Relaxed structures: GaAs/Al0.875Ga0.125As0.5625P0.4375 on GaAs(001)

Each layer is strained to the substrate's lattice, and an alloy is one quasirandom cell.

A superlattice of the two layers (Al20As39Ga28P9), relaxed in r2SCAN:
96
Lattice="7.9917 0 0 0 7.9917 0 0 0 33.4363" pbc="T T T"
Ga 0.003 4 0.738
Ga 3.992 4.033 0.709
Ga 4.003 7.954 0.694
Ga 7.985 7.988 0.72
As 2.005 4.002 2.134
As 5.986 4.004 2.131
As 2.005 7.985 2.113
As 5.987 7.984 2.127
Ga 2.007 1.994 3.529
Ga 5.985 1.997 3.531
Ga 1.999 5.998 3.541
Ga 5.993 5.994 3.544
As 0.001 1.996 4.936
As 3.996 1.996 4.951
As 0.001 5.995 4.951
As 3.995 5.995 4.953
Ga 0.001 0.003 6.358
Ga 3.996 0 6.364
Ga 0.001 3.993 6.355
Ga 3.996 3.995 6.361
As 1.997 0.001 7.77
As 5.996 0.001 7.77
As 1.997 3.995 7.769
As 5.996 3.995 7.769
Ga 1.998 1.998 9.18
Ga 5.995 1.997 9.181
Ga 1.998 5.994 9.179
Ga 5.995 5.994 9.18
As 0.001 1.997 10.591
As 3.995 1.996 10.59
As 0.002 5.995 10.592
As 3.996 5.995 10.593
Ga 0.003 0 12.005
Ga 3.994 0.002 12.007
Ga 0 3.995 12
Ga 3.997 3.994 12.001
As 1.997 0.003 13.425
As 5.996 0.003 13.41
As 1.998 3.993 13.408
As 5.995 3.993 13.409
Ga 1.993 2.006 14.834
Ga 6.001 1.997 14.825
Ga 2 5.985 14.821
Ga 5.994 5.995 14.811
As 4.001 2.01 16.235
As 4.002 5.982 16.229
As 7.987 5.983 16.23
As 7.989 2.007 16.257
Al 0.001 7.977 17.632
Ga 3.994 7.99 17.62
Al 4.036 3.998 17.663
Al 7.952 4.009 17.673
As 2.005 4.002 19.042
P 5.988 4.005 19.027
As 2.003 7.987 19.046
As 5.99 7.984 19.028
Al 2.003 2.002 20.447
Al 5.99 2.041 20.375
Al 5.954 5.953 20.406
Ga 2.043 5.992 20.473
As 4.022 2.004 21.82
As 7.967 2.004 21.817
P 4.025 5.987 21.803
As 7.967 5.988 21.815
Al 4.042 4.047 23.18
Al 7.946 3.999 23.23
Al 4.048 7.94 23.17
Al 7.94 7.989 23.221
As 2.014 4.011 24.561
P 5.976 4.012 24.567
As 2.013 7.976 24.559
P 5.977 7.976 24.564
Al 2.048 2.002 25.943
Al 5.945 1.996 25.864
Al 5.987 5.995 25.907
Al 2 5.989 25.987
P 4.02 2.006 27.263
As 7.968 2.006 27.266
P 4.018 5.988 27.26
P 7.965 5.985 27.259
Al 4.046 4.001 28.595
Al 7.937 4.048 28.642
Al 7.975 7.939 28.605
Ga 4.008 7.989 28.567
As 2.012 4.01 29.972
P 5.975 4.014 29.997
As 2.008 7.978 29.981
As 5.979 7.976 30.01
Al 5.989 2.046 31.337
Al 2.001 2.004 31.365
Al 5.933 5.949 31.39
Ga 2.057 5.99 31.414
As 4.002 2.006 32.758
As 7.985 2.006 32.753
P 4.001 5.984 32.778
As 7.985 5.986 32.752
